Relaxed surfaces of Ra3Ba4O12 (I4/mmm)

Miller indices refer to the conventional cell with roughly a = 3.9 Å, c = 46.1 Å. A slab's termination, or an adsorbate's site, needn't be the most stable one. Unless it was free, the lattice is the bulk crystal's, which may come from another functional.

A (001) slab (4 Ba, 12 O and 3 Ra atoms), relaxed in r2SCAN with the first 10 atoms held:
19
Lattice="3.8722 0 0 0 3.8722 0 0 0 36.6885" pbc="T T F"
O 1.936 1.936 13.627
Ba 0 0 14.285
O 1.936 1.936 15.076
O 0 0 16.974
Ba 1.936 1.936 17.725
O 0 0 18.434
O 1.936 1.936 20.446
Ra 0 0 21.178
O 1.936 1.936 21.909
O 0 0 23.921
Ra 0 0 7.885
O 1.936 1.936 8.179
O 0 0 10.572
Ra 1.936 1.936 10.826
Ba 1.936 1.936 24.647
O 0 0 25.399
O 1.936 1.936 27.287
Ba 0 0 28.012
O 1.936 1.936 28.777

A (001) slab (4 Ba, 12 O and 3 Ra atoms), relaxed in r2SCAN:
19
Lattice="3.8722 0 0 0 3.8722 0 0 0 36.2103" pbc="T T F"
Ra 1.936 1.936 7.997
O 0 0 8.352
O 1.936 1.936 10.521
Ba 0 0 11.196
O 1.936 1.936 11.989
O 0 0 13.889
Ba 1.936 1.936 14.65
O 0 0 15.371
O 1.936 1.936 17.362
Ra 0 0 18.105
O 1.936 1.936 18.849
O 0 0 20.839
Ba 1.936 1.936 21.56
O 0 0 22.321
O 1.936 1.936 24.222
Ba 0 0 25.015
O 1.936 1.936 25.689
O 0 0 27.858
Ra 1.936 1.936 28.213

A (001) slab (8 Ba, 24 O and 6 Ra atoms), relaxed in r2SCAN with the first 22 atoms held:
38
Lattice="3.8722 0 0 0 3.8722 0 0 0 59.3906" pbc="T T F"
O 1.936 1.936 17.373
Ra 0 0 18.105
O 1.936 1.936 18.837
O 0 0 20.849
Ba 1.936 1.936 21.558
O 0 0 22.309
O 1.936 1.936 24.207
Ba 0 0 24.997
O 1.936 1.936 25.656
O 0 0 28.068
Ra 1.936 1.936 28.25
Ra 0 0 31.14
O 1.936 1.936 31.323
O 0 0 33.735
Ba 1.936 1.936 34.393
O 0 0 35.183
O 1.936 1.936 37.082
Ba 0 0 37.832
O 1.936 1.936 38.542
O 0 0 40.554
Ra 1.936 1.936 41.285
O 0 0 42.017
Ra 1.936 1.936 8.002
O 0 0 8.36
O 1.936 1.936 10.528
Ba 0 0 11.204
O 1.936 1.936 11.996
O 0 0 13.898
Ba 1.936 1.936 14.659
O 0 0 15.38
O 1.936 1.936 44.011
Ba 0 0 44.731
O 1.936 1.936 45.493
O 0 0 47.395
Ba 1.936 1.936 48.187
O 0 0 48.862
O 1.936 1.936 51.031
Ra 0 0 51.388
